Relaxed structures: Al0.1875Ga0.8125N/Al0.8125Ga0.1875N on Al0.8125Ga0.1875N(0001)

Each layer is strained to the substrate's lattice, and an alloy is one quasirandom cell.

A superlattice of the two layers (Al25Ga23N48), relaxed in r2SCAN:
96
Lattice="6.234 0 0 -3.117 5.3988 0 0 0 30.6039" pbc="T T T"
N -0.004 3.561 0.643
N 3.12 3.561 0.648
N 1.558 0.937 0.667
N 4.675 0.94 0.675
Al 0 1.799 1.282
Al 3.116 1.801 1.289
Ga -1.56 4.498 1.304
Ga 1.559 4.496 1.297
N 0 1.8 3.171
N 3.116 1.84 3.19
N 1.591 4.479 3.25
N -1.592 4.479 3.254
Ga 1.559 0.908 3.862
Ga 4.674 0.907 3.859
Ga 0 3.592 3.874
Al 3.116 3.591 3.864
N 1.558 0.902 5.814
N 4.675 0.901 5.812
N -0.001 3.596 5.824
N 3.116 3.595 5.763
Ga -0.001 1.796 6.48
Ga 3.117 1.805 6.469
Ga -1.567 4.496 6.466
Ga 1.565 4.496 6.466
N -0.001 1.796 8.43
N 3.117 1.799 8.419
N -1.562 4.5 8.425
N 1.561 4.501 8.425
Ga 1.56 0.901 9.093
Ga 4.672 0.901 9.096
Ga 0 3.599 9.083
Ga 3.116 3.596 9.087
N 0 3.562 11.037
N 3.116 3.558 11.036
N 1.561 0.938 11.059
N 4.672 0.937 11.063
Al 0.001 1.797 11.656
Al 3.115 1.799 11.673
Ga -1.56 4.498 11.676
Ga 1.559 4.497 11.681
N 0.002 1.8 13.542
N 3.114 1.839 13.574
N -1.591 4.48 13.626
N 1.59 4.477 13.636
Ga 1.556 0.905 14.245
Ga 4.678 0.909 14.236
Al 3.12 3.593 14.241
Ga -0.004 3.589 14.254
N 3.155 3.617 16.133
N 1.525 0.883 16.207
N 4.713 0.923 16.185
N -0.033 3.576 16.214
Al 0.003 1.8 16.821
Ga 3.118 1.807 16.814
Al -1.562 4.497 16.804
Ga 1.567 4.496 16.808
N 0 1.799 18.716
N -1.561 4.497 18.706
N 3.119 1.803 18.765
N 1.563 4.499 18.765
Al 1.556 0.896 19.32
Al 4.68 0.903 19.334
Al -0.005 3.597 19.321
Al 3.123 3.602 19.337
N 1.559 0.899 21.21
N 4.675 0.902 21.221
N -0.002 3.599 21.216
N 3.12 3.598 21.223
Al 0.002 1.798 21.81
Al 3.115 1.798 21.819
Al -1.559 4.502 21.812
Al 1.559 4.499 21.81
N 0.003 1.762 23.694
N 3.114 1.798 23.719
N -1.59 4.521 23.695
N 1.589 4.517 23.7
Al 1.556 0.899 24.32
Al 4.678 0.902 24.307
Ga -0.003 3.598 24.332
Al 3.119 3.601 24.309
N 1.524 0.881 26.218
N 4.712 0.921 26.195
N 3.153 3.621 26.199
N -0.033 3.581 26.283
Ga 3.118 1.799 26.85
Al 0.002 1.792 26.856
Al -1.564 4.506 26.858
Ga 1.567 4.506 26.866
N -0.001 1.794 28.754
N 3.118 1.798 28.803
N -1.562 4.504 28.758
N 1.561 4.504 28.819
Al 1.554 0.9 29.374
Al 4.68 0.907 29.386
Al -0.006 3.595 29.359
Al 3.123 3.6 29.374

A superlattice of the two layers (Al25Ga23N48), relaxed in r2SCAN:
96
Lattice="6.234 0 0 -3.117 5.3988 0 0 0 30.6039" pbc="T T T"
N 0.001 1.802 0.607
N 3.117 1.84 0.624
N -1.591 4.48 0.626
N 1.593 4.479 0.623
Ga 1.56 0.9 1.276
Ga 4.675 0.9 1.274
Ga 0.001 3.602 1.278
Al 3.117 3.6 1.267
N 1.559 0.901 3.226
N 4.676 0.901 3.224
N 0 3.601 3.23
N 3.117 3.601 3.168
Ga 0 1.799 3.885
Ga 3.117 1.808 3.874
Ga -1.566 4.497 3.878
Ga 1.566 4.498 3.878
N -0.001 1.798 5.838
N 3.117 1.801 5.827
N -1.561 4.502 5.837
N 1.56 4.502 5.837
Ga 1.56 0.904 6.505
Ga 4.673 0.904 6.505
Ga -0.001 3.6 6.494
Ga 3.116 3.597 6.497
N -0.001 3.562 8.45
N 3.116 3.558 8.446
N 1.56 0.938 8.473
N 4.672 0.938 8.473
Al -0.001 1.797 9.071
Al 3.116 1.8 9.084
Ga -1.562 4.498 9.089
Ga 1.56 4.498 9.089
N -0.001 1.799 10.961
N 3.116 1.84 10.984
N -1.593 4.479 11.043
N 1.591 4.479 11.043
Ga 1.558 0.906 11.652
Ga 4.674 0.907 11.652
Ga -0.001 3.591 11.664
Al 3.116 3.591 11.655
N 1.557 0.901 13.606
N 4.675 0.901 13.606
N -0.001 3.594 13.614
N 3.116 3.594 13.553
Ga -0.001 1.797 14.279
Ga 3.116 1.805 14.263
Ga -1.567 4.494 14.259
Ga 1.565 4.494 14.258
N -0.001 1.798 16.236
N 3.116 1.801 16.225
N -1.562 4.497 16.225
N 1.56 4.497 16.225
Al 1.56 0.898 16.811
Al 4.672 0.898 16.812
Al 0 3.6 16.812
Al 3.116 3.597 16.815
N 1.561 0.899 18.698
N 4.672 0.899 18.702
N 0 3.599 18.705
N 3.116 3.596 18.704
Al 0 1.796 19.293
Al 3.115 1.797 19.306
Al -1.561 4.5 19.295
Al 1.559 4.499 19.299
N 0.002 1.76 21.177
N 3.114 1.797 21.205
N -1.591 4.519 21.179
N 1.59 4.516 21.187
Al 1.556 0.898 21.803
Al 4.678 0.901 21.794
Ga -0.004 3.596 21.814
Al 3.12 3.599 21.794
N 1.524 0.88 23.702
N 4.713 0.922 23.681
N 3.154 3.62 23.681
N -0.032 3.58 23.764
Al 0.003 1.793 24.341
Ga 3.118 1.8 24.334
Al -1.562 4.504 24.339
Ga 1.568 4.504 24.344
N 0.001 1.796 26.24
N -1.56 4.502 26.235
N 3.119 1.8 26.288
N 1.563 4.502 26.294
Al -0.005 3.598 26.844
Al 1.556 0.897 26.851
Al 4.681 0.903 26.862
Al 3.124 3.603 26.857
N 1.559 0.898 28.742
N 4.677 0.901 28.749
N -0.002 3.601 28.738
N 3.121 3.601 28.741
Al 0.001 1.801 29.332
Al 3.117 1.804 29.338
Al -1.56 4.498 29.341
Al 1.561 4.497 29.335
